Relaxed structures from a DFT study of Si on Ni's site paired with one Ni vacancy in Ni2Si (Pnma)

They can include metastable forms and reference structures, such as a clean host or a free molecule. Learned potentials proposed many of the starting structures, and made any amorphous part.

A periodic cell (Ni94Si49), relaxed in r2SCAN:
143
Lattice="9.8632 0 7.0088 9.8632 0 -7.0088 0 11.0927 -7.0088" pbc="T T T"
Ni 10.065 10.17 -12.573
Ni 9.034 8.316 -10.92
Ni 10.698 6.457 -10.109
Ni 5.766 10.167 -10.082
Ni 10.743 10.178 -10.096
Si 13.237 10.096 -9.819
Si 8.433 6.468 -9.703
Si 8.454 10.168 -9.693
Ni 7.188 8.315 -9.069
Ni 12.11 8.279 -9.06
Ni 9.636 4.62 -8.457
Ni 4.721 8.333 -8.468
Ni 14.588 8.296 -8.466
Ni 9.654 8.348 -8.431
Si 10.883 2.774 -7.819
Si 5.943 6.475 -7.825
Si 10.874 6.478 -7.815
Si 15.838 10.109 -7.765
Si 5.961 10.174 -7.805
Si 10.972 10.171 -7.81
Ni 13.325 10.261 -7.483
Ni 8.217 2.778 -7.409
Ni 8.23 6.48 -7.423
Ni 13.154 6.476 -7.438
Ni 3.308 10.171 -7.446
Ni 8.222 10.178 -7.418
Ni 18.094 10.168 -7.409
Ni 11.458 4.629 -6.608
Ni 6.564 4.666 -6.582
Ni 6.537 8.323 -6.59
Ni 11.502 8.322 -6.59
Ni 16.451 8.282 -6.576
Si 13.746 4.628 -6.25
Si 8.806 0.925 -6.188
Si 8.838 4.631 -6.193
Si 3.909 8.329 -6.225
Si 8.807 8.33 -6.197
Si 13.763 8.329 -6.223
Ni 10.06 2.766 -5.567
Ni 5.144 6.474 -5.56
Ni 10.061 6.492 -5.563
Ni 15.004 6.471 -5.586
Ni 5.131 10.185 -5.552
Ni 10.071 10.171 -5.577
Ni 15.023 10.155 -5.55
Ni 12.52 2.804 -4.991
Ni 2.669 6.461 -4.973
Ni 12.526 6.47 -4.954
Ni 2.657 10.165 -5.01
Ni 12.549 10.155 -4.978
Ni 7.618 2.777 -4.912
Ni 7.614 6.472 -4.928
Ni 17.477 6.472 -4.942
Ni 7.594 10.188 -4.927
Ni 17.476 10.161 -4.92
Si 6.358 0.922 -4.3
Si 11.308 0.93 -4.317
Si 6.367 4.62 -4.295
Si 11.316 4.634 -4.316
Si 16.244 4.623 -4.302
Si 1.434 8.311 -4.315
Si 6.365 8.325 -4.302
Si 11.281 8.325 -4.312
Si 16.213 8.314 -4.295
Ni 13.971 4.655 -3.988
Ni 9.04 0.919 -3.91
Ni 13.876 0.96 -3.912
Ni 4.086 4.62 -3.949
Ni 9.061 4.623 -3.906
Ni 4.087 8.288 -3.946
Ni 9.007 8.34 -3.915
Ni 13.941 8.299 -3.926
Ni 5.766 2.773 -3.074
Ni 10.767 2.788 -3.092
Ni 15.542 2.778 -3.06
Ni 5.779 6.466 -3.088
Ni 10.736 6.459 -3.095
Ni 15.608 6.469 -3.092
Ni 5.713 10.18 -3.057
Ni 10.702 10.171 -3.092
Si 3.482 2.787 -2.716
Si 8.482 2.774 -2.685
Si 18.295 2.767 -2.682
Si 13.162 2.971 -2.75
Si 13.29 6.412 -2.708
Si 3.506 6.453 -2.713
Si 8.464 6.468 -2.694
Si 13.341 10.147 -2.713
Si 8.421 10.187 -2.682
Ni 7.202 0.928 -2.06
Ni 2.244 4.624 -2.07
Ni 7.207 4.618 -2.059
Ni 17.034 4.618 -2.071
Ni 7.191 8.32 -2.067
Ni 12.114 8.3 -2.064
Ni 2.244 0.924 -2.047
Ni 12.195 0.948 -2.031
Ni 16.959 0.941 -2.035
Si 14.555 0.935 -1.726
Ni 4.723 4.623 -1.462
Ni 14.514 4.641 -1.52
Ni 4.731 0.931 -1.435
Ni 9.684 0.926 -1.423
Ni 9.71 4.6 -1.435
Ni 9.655 8.318 -1.444
Si 5.975 2.777 -0.804
Si 11.001 2.778 -0.816
Si 15.819 2.85 -0.758
Si 5.985 6.46 -0.814
Si 10.924 6.458 -0.82
Si 10.894 10.168 -0.804
Ni 13.343 2.669 -0.457
Ni 3.297 2.776 -0.439
Ni 8.239 2.771 -0.417
Ni 8.258 6.455 -0.42
Ni 13.19 6.481 -0.427
Ni 1.617 0.929 0.413
Ni 6.561 0.93 0.42
Ni 11.517 0.922 0.416
Ni 16.394 0.928 0.418
Ni 6.561 4.619 0.422
Ni 11.543 4.622 0.381
Ni 11.487 8.315 0.411
Si 3.897 0.933 0.774
Si 8.837 0.929 0.808
Si 8.834 4.614 0.797
Si 13.796 4.611 0.756
Si 8.853 8.309 0.807
Si 13.77 0.913 0.936
Ni 5.134 2.777 1.437
Ni 10.087 2.78 1.42
Ni 10.08 6.454 1.435
Ni 15.027 2.775 1.468
Ni 12.55 2.776 2.022
Ni 7.603 2.763 2.077
Si 6.32 0.938 2.688
Si 11.308 0.921 2.699
Si 11.295 4.614 2.68
Ni 9.021 0.929 3.099
Ni 9.017 4.612 3.083
Ni 13.938 0.919 3.157
Ni 10.707 2.77 3.907
Ni 9.627 0.924 5.576

A periodic cell (Ni94Si49), relaxed in r2SCAN:
143
Lattice="9.8632 0 7.0088 9.8632 0 -7.0088 0 11.0927 -7.0088" pbc="T T T"
Ni 10.056 10.148 -12.563
Ni 9.031 8.318 -10.917
Ni 10.691 6.455 -10.096
Ni 5.77 10.177 -10.088
Ni 10.751 10.188 -10.096
Si 13.238 10.078 -9.818
Si 8.427 6.468 -9.705
Si 8.45 10.171 -9.696
Ni 7.192 8.324 -9.066
Ni 12.111 8.271 -9.054
Ni 4.725 8.326 -8.47
Ni 14.59 8.286 -8.47
Ni 9.641 4.611 -8.449
Ni 9.661 8.349 -8.431
Si 10.867 2.775 -7.782
Si 5.98 6.482 -7.82
Si 10.871 6.468 -7.798
Si 15.843 10.108 -7.764
Si 5.972 10.179 -7.816
Si 10.982 10.165 -7.805
Ni 13.335 10.254 -7.483
Ni 8.245 2.774 -7.392
Ni 8.255 6.48 -7.421
Ni 13.149 6.463 -7.429
Ni 3.301 10.17 -7.448
Ni 8.23 10.18 -7.422
Ni 18.099 10.172 -7.407
Ni 11.44 4.618 -6.559
Ni 6.602 4.658 -6.578
Ni 6.541 8.329 -6.588
Ni 11.503 8.316 -6.583
Ni 16.438 8.276 -6.58
Si 8.844 0.933 -6.185
Si 8.865 4.622 -6.193
Si 13.744 4.621 -6.231
Si 3.906 8.325 -6.228
Si 8.812 8.332 -6.197
Si 13.767 8.324 -6.23
Ni 5.134 6.457 -5.578
Ni 14.999 6.459 -5.583
Ni 5.128 10.191 -5.568
Ni 10.075 10.168 -5.578
Ni 15.017 10.168 -5.557
Ni 10.06 6.499 -5.549
Ni 10.09 2.779 -5.408
Ni 12.538 2.789 -5.036
Ni 2.661 6.459 -4.957
Ni 7.6 6.493 -4.952
Ni 2.64 10.185 -5.01
Ni 12.543 10.164 -4.988
Ni 7.625 2.767 -4.885
Ni 12.516 6.449 -4.95
Ni 17.475 6.462 -4.942
Ni 7.599 10.177 -4.926
Ni 17.465 10.158 -4.934
Si 6.345 0.93 -4.303
Si 6.365 4.613 -4.302
Si 16.217 4.613 -4.32
Si 1.436 8.316 -4.304
Si 6.353 8.326 -4.306
Si 11.298 8.32 -4.304
Si 16.223 8.319 -4.299
Si 11.311 1.016 -4.227
Si 11.291 4.546 -4.22
Ni 4.087 8.283 -3.95
Ni 9.053 0.893 -3.922
Ni 13.884 0.929 -3.924
Ni 4.083 4.621 -3.944
Ni 13.95 4.647 -3.939
Ni 9.029 4.655 -3.925
Ni 9.021 8.333 -3.913
Ni 13.947 8.318 -3.942
Ni 5.717 2.773 -3.085
Ni 15.544 2.765 -3.065
Ni 5.788 6.457 -3.094
Ni 10.701 6.468 -3.088
Ni 15.643 6.47 -3.097
Ni 5.708 10.184 -3.065
Ni 10.706 10.179 -3.091
Si 13.177 2.848 -2.835
Si 3.45 2.786 -2.729
Si 8.681 2.769 -2.722
Si 18.294 2.76 -2.682
Si 3.513 6.45 -2.704
Si 8.422 6.474 -2.698
Si 13.373 6.49 -2.705
Si 8.428 10.185 -2.682
Si 13.345 10.157 -2.716
Ni 7.222 0.972 -2.093
Ni 7.217 4.569 -2.085
Ni 17.043 4.606 -2.08
Ni 7.184 8.33 -2.072
Ni 12.111 8.319 -2.06
Ni 2.242 0.918 -2.026
Ni 12.195 0.923 -2.023
Ni 16.96 0.933 -2.036
Ni 2.243 4.63 -2.047
Ni 12.123 4.661 -2.03
Si 14.559 0.927 -1.722
Ni 9.698 0.92 -1.455
Ni 4.731 4.622 -1.454
Ni 9.679 4.598 -1.464
Ni 4.738 0.928 -1.442
Ni 14.593 4.656 -1.45
Ni 9.648 8.327 -1.438
Si 10.956 2.772 -0.911
Si 6.01 2.773 -0.826
Si 15.848 2.837 -0.763
Si 5.992 6.45 -0.82
Si 10.887 6.473 -0.797
Si 10.886 10.176 -0.792
Ni 13.308 2.687 -0.502
Ni 3.294 2.78 -0.459
Ni 8.286 2.764 -0.45
Ni 8.261 6.457 -0.416
Ni 13.165 6.481 -0.42
Ni 6.584 0.93 0.402
Ni 11.492 0.943 0.401
Ni 16.422 0.929 0.426
Ni 6.584 4.612 0.407
Ni 11.468 4.604 0.404
Ni 11.486 8.319 0.419
Ni 1.57 0.939 0.45
Si 3.877 0.932 0.757
Si 8.852 0.928 0.801
Si 8.853 4.608 0.8
Si 13.738 4.61 0.771
Si 8.833 8.312 0.813
Si 13.754 0.93 0.907
Ni 5.14 2.768 1.414
Ni 10.082 2.767 1.443
Ni 15.022 2.786 1.436
Ni 10.07 6.468 1.452
Ni 12.547 2.779 2.006
Ni 7.606 2.768 2.062
Si 6.334 0.933 2.673
Si 11.31 0.926 2.696
Si 11.292 4.611 2.695
Ni 9.018 0.928 3.097
Ni 13.924 0.923 3.14
Ni 9.016 4.607 3.092
Ni 10.717 2.766 3.925
Ni 9.628 0.931 5.573

A periodic cell (Ni94Si49), relaxed in r2SCAN:
143
Lattice="9.8632 0 7.0088 9.8632 0 -7.0088 0 11.0927 -7.0088" pbc="T T T"
Ni 10.06 10.177 -12.572
Ni 9.027 8.321 -10.916
Ni 10.698 6.456 -10.102
Ni 5.761 10.169 -10.085
Ni 10.742 10.179 -10.089
Si 13.248 10.084 -9.807
Si 8.438 6.471 -9.704
Si 8.453 10.181 -9.696
Ni 7.197 8.329 -9.061
Ni 12.11 8.279 -9.053
Ni 4.719 8.311 -8.461
Ni 14.583 8.299 -8.461
Ni 9.644 4.605 -8.438
Ni 9.664 8.365 -8.433
Si 10.905 2.771 -7.814
Si 5.988 6.487 -7.824
Si 10.872 6.476 -7.808
Si 15.847 10.093 -7.764
Si 5.954 10.166 -7.81
Si 10.996 10.182 -7.802
Ni 13.347 10.287 -7.472
Ni 8.186 2.772 -7.403
Ni 8.266 6.493 -7.424
Ni 13.159 6.473 -7.428
Ni 3.315 10.161 -7.441
Ni 8.216 10.185 -7.42
Ni 18.099 10.163 -7.406
Ni 11.482 4.628 -6.594
Ni 6.563 4.665 -6.582
Ni 6.553 8.323 -6.584
Ni 11.491 8.322 -6.585
Ni 16.454 8.276 -6.573
Si 8.763 0.929 -6.182
Si 8.822 4.624 -6.197
Si 13.766 4.626 -6.233
Si 3.902 8.308 -6.226
Si 8.831 8.339 -6.196
Si 13.758 8.337 -6.229
Ni 10.053 2.768 -5.574
Ni 5.138 6.451 -5.57
Ni 10.064 6.476 -5.556
Ni 15.003 6.477 -5.577
Ni 5.135 10.172 -5.556
Ni 10.081 10.196 -5.587
Ni 15.023 10.161 -5.55
Ni 12.52 2.788 -5.017
Ni 2.666 6.478 -4.952
Ni 12.527 6.48 -4.95
Ni 2.657 10.154 -5.004
Ni 12.549 10.152 -4.99
Ni 7.563 2.766 -4.933
Ni 7.608 6.472 -4.944
Ni 17.481 6.462 -4.94
Ni 7.608 10.175 -4.926
Ni 17.471 10.184 -4.92
Si 6.303 0.932 -4.322
Si 11.308 0.926 -4.319
Si 6.333 4.611 -4.315
Si 11.282 4.632 -4.314
Si 16.234 4.619 -4.307
Si 1.423 8.313 -4.308
Si 6.37 8.319 -4.303
Si 11.286 8.326 -4.308
Si 16.236 8.325 -4.296
Ni 13.965 4.661 -3.951
Ni 9.043 0.932 -3.913
Ni 13.91 0.924 -3.924
Ni 4.067 4.633 -3.942
Ni 9.019 4.613 -3.917
Ni 4.102 8.287 -3.947
Ni 9.014 8.331 -3.911
Ni 13.958 8.317 -3.939
Ni 5.719 2.772 -3.118
Ni 10.742 2.767 -3.086
Ni 15.598 2.759 -3.06
Ni 5.782 6.465 -3.092
Ni 10.683 6.479 -3.086
Ni 15.647 6.476 -3.094
Ni 5.718 10.177 -3.06
Ni 10.713 10.177 -3.099
Si 13.256 2.86 -2.822
Si 3.447 2.787 -2.743
Si 8.455 2.767 -2.696
Si 18.295 2.76 -2.676
Si 3.506 6.465 -2.7
Si 8.417 6.463 -2.701
Si 13.377 6.484 -2.697
Si 13.335 10.14 -2.708
Si 8.441 10.182 -2.677
Ni 7.187 0.936 -2.077
Ni 2.242 4.63 -2.056
Ni 7.183 4.601 -2.067
Ni 17.056 4.624 -2.071
Ni 12.114 4.661 -2.059
Ni 7.188 8.326 -2.065
Ni 12.108 8.309 -2.06
Ni 2.237 0.918 -2.033
Ni 12.206 0.928 -2.039
Ni 16.976 0.914 -2.026
Si 14.578 0.935 -1.701
Ni 4.726 0.921 -1.459
Ni 4.719 4.628 -1.475
Ni 14.591 4.648 -1.453
Ni 9.684 0.924 -1.41
Ni 9.661 4.589 -1.425
Ni 9.65 8.316 -1.439
Si 5.947 2.775 -0.818
Si 10.982 2.77 -0.798
Si 5.977 6.46 -0.814
Si 10.894 6.456 -0.797
Si 10.892 10.168 -0.802
Si 15.803 2.856 -0.734
Ni 13.353 2.675 -0.487
Ni 3.324 2.778 -0.45
Ni 8.213 2.763 -0.422
Ni 8.252 6.453 -0.415
Ni 13.171 6.452 -0.409
Ni 1.628 0.924 0.419
Ni 6.538 0.929 0.407
Ni 11.575 0.934 0.418
Ni 16.315 0.95 0.4
Ni 6.544 4.614 0.414
Ni 11.537 4.611 0.42
Ni 11.478 8.312 0.417
Si 3.911 0.926 0.76
Si 8.809 0.931 0.818
Si 13.836 4.55 0.786
Si 8.818 4.604 0.812
Si 8.853 8.308 0.814
Si 13.874 0.995 0.935
Ni 10.087 2.762 1.417
Ni 10.075 6.447 1.445
Ni 5.136 2.772 1.456
Ni 12.613 2.78 1.964
Ni 7.611 2.768 2.077
Si 6.356 0.924 2.682
Si 11.334 0.932 2.694
Si 11.316 4.605 2.692
Ni 9.034 0.927 3.104
Ni 9.033 4.606 3.095
Ni 13.898 0.909 3.154
Ni 10.721 2.767 3.904
Ni 9.63 0.934 5.596

A periodic cell (Ni94Si49), relaxed in r2SCAN:
143
Lattice="9.8632 0 7.0088 9.8632 0 -7.0088 0 11.0927 -7.0088" pbc="T T T"
Ni 10.049 10.218 -12.575
Ni 9.036 8.329 -10.93
Ni 10.695 6.459 -10.097
Ni 5.766 10.191 -10.101
Ni 10.754 10.181 -10.091
Si 8.43 6.486 -9.701
Si 13.339 10.1 -9.746
Si 8.47 10.183 -9.714
Ni 7.196 8.346 -9.078
Ni 12.114 8.293 -9.052
Ni 4.722 8.343 -8.467
Ni 14.585 8.296 -8.467
Ni 9.611 4.594 -8.413
Ni 9.661 8.322 -8.448
Si 10.902 2.773 -7.807
Si 10.874 6.45 -7.807
Si 5.946 6.531 -7.79
Si 15.809 10.108 -7.79
Si 5.99 10.18 -7.829
Si 10.955 10.161 -7.799
Ni 8.062 2.773 -7.449
Ni 8.208 6.463 -7.42
Ni 13.16 6.465 -7.432
Ni 3.297 10.174 -7.432
Ni 8.265 10.176 -7.434
Ni 13.279 10.214 -7.441
Ni 18.071 10.176 -7.42
Ni 6.373 4.586 -6.683
Ni 11.5 4.616 -6.585
Ni 11.47 8.296 -6.582
Ni 16.445 8.286 -6.587
Ni 6.582 8.353 -6.587
Si 8.682 0.963 -6.209
Si 8.682 4.583 -6.209
Si 13.775 4.622 -6.212
Si 3.883 8.321 -6.225
Si 8.849 8.306 -6.207
Si 13.746 8.318 -6.225
Ni 10.04 2.773 -5.592
Ni 10.049 6.421 -5.566
Ni 5.142 6.49 -5.56
Ni 15.008 6.468 -5.573
Ni 15.005 10.149 -5.56
Ni 5.145 10.171 -5.573
Ni 10.076 10.166 -5.57
Ni 12.53 2.773 -5.028
Ni 2.666 6.464 -4.967
Ni 12.538 6.466 -4.965
Ni 2.675 10.173 -4.965
Ni 12.529 10.175 -4.966
Ni 7.589 2.773 -4.938
Ni 7.602 6.448 -4.934
Ni 17.485 6.491 -4.948
Ni 7.622 10.148 -4.949
Ni 17.466 10.19 -4.935
Si 6.326 0.935 -4.356
Si 6.325 4.611 -4.356
Si 11.313 0.928 -4.307
Si 11.313 4.618 -4.307
Si 16.268 4.641 -4.343
Si 1.439 8.317 -4.302
Si 6.369 8.295 -4.312
Si 11.302 8.322 -4.302
Si 16.232 8.344 -4.312
Ni 9.048 0.935 -3.934
Ni 14.002 0.895 -3.869
Ni 4.058 4.62 -3.88
Ni 9.049 4.611 -3.934
Ni 14.002 4.651 -3.869
Ni 4.091 8.291 -3.945
Ni 9.036 8.31 -3.921
Ni 13.954 8.348 -3.945
Ni 5.771 2.773 -3.066
Ni 10.78 2.773 -3.08
Ni 15.668 2.773 -3.083
Ni 5.766 6.448 -3.092
Ni 10.754 6.458 -3.082
Ni 15.633 6.508 -3.091
Ni 5.77 10.131 -3.091
Ni 10.694 10.18 -3.088
Si 13.212 2.773 -2.872
Si 3.487 2.773 -2.703
Si 8.479 2.773 -2.705
Si 18.181 2.773 -2.677
Si 3.489 6.463 -2.701
Si 8.471 6.456 -2.705
Si 13.339 6.54 -2.737
Si 8.43 10.153 -2.692
Si 13.353 10.176 -2.701
Ni 7.208 0.931 -2.087
Ni 16.983 0.87 -2.05
Ni 7.208 4.615 -2.087
Ni 16.983 4.676 -2.05
Ni 7.196 8.292 -2.069
Ni 2.229 0.936 -2.05
Ni 12.264 0.9 -1.992
Ni 2.229 4.61 -2.049
Ni 12.264 4.646 -1.992
Ni 12.114 8.346 -2.043
Si 14.714 1.224 -1.56
Si 14.714 4.322 -1.561
Ni 4.726 0.926 -1.438
Ni 9.704 0.925 -1.447
Ni 4.726 4.62 -1.439
Ni 9.704 4.621 -1.446
Ni 9.661 8.317 -1.439
Si 5.987 2.773 -0.804
Si 10.954 2.773 -0.781
Si 5.99 6.459 -0.82
Si 10.956 6.478 -0.791
Si 10.874 10.189 -0.799
Ni 13.287 2.773 -0.455
Ni 3.321 2.773 -0.435
Ni 8.267 2.773 -0.434
Ni 13.279 6.425 -0.433
Ni 8.264 6.463 -0.425
Ni 16.236 0.96 0.326
Ni 1.637 0.93 0.423
Ni 6.574 0.923 0.396
Ni 11.516 0.919 0.427
Ni 6.574 4.623 0.396
Ni 11.516 4.627 0.427
Ni 11.47 8.343 0.427
Si 3.912 0.924 0.797
Si 8.845 0.923 0.805
Si 8.845 4.623 0.805
Si 8.849 8.333 0.801
Si 13.781 0.942 0.874
Si 13.781 4.604 0.875
Ni 5.147 2.773 1.441
Ni 10.075 2.773 1.439
Ni 10.076 6.472 1.439
Ni 14.982 2.773 1.533
Ni 7.613 2.773 2.033
Ni 12.521 2.773 2.053
Si 6.405 0.905 2.666
Si 11.269 0.935 2.71
Si 11.269 4.611 2.71
Ni 8.983 0.926 3.109
Ni 13.922 0.927 3.129
Ni 8.983 4.62 3.109
Ni 10.626 2.773 3.936
Ni 9.611 0.952 5.605
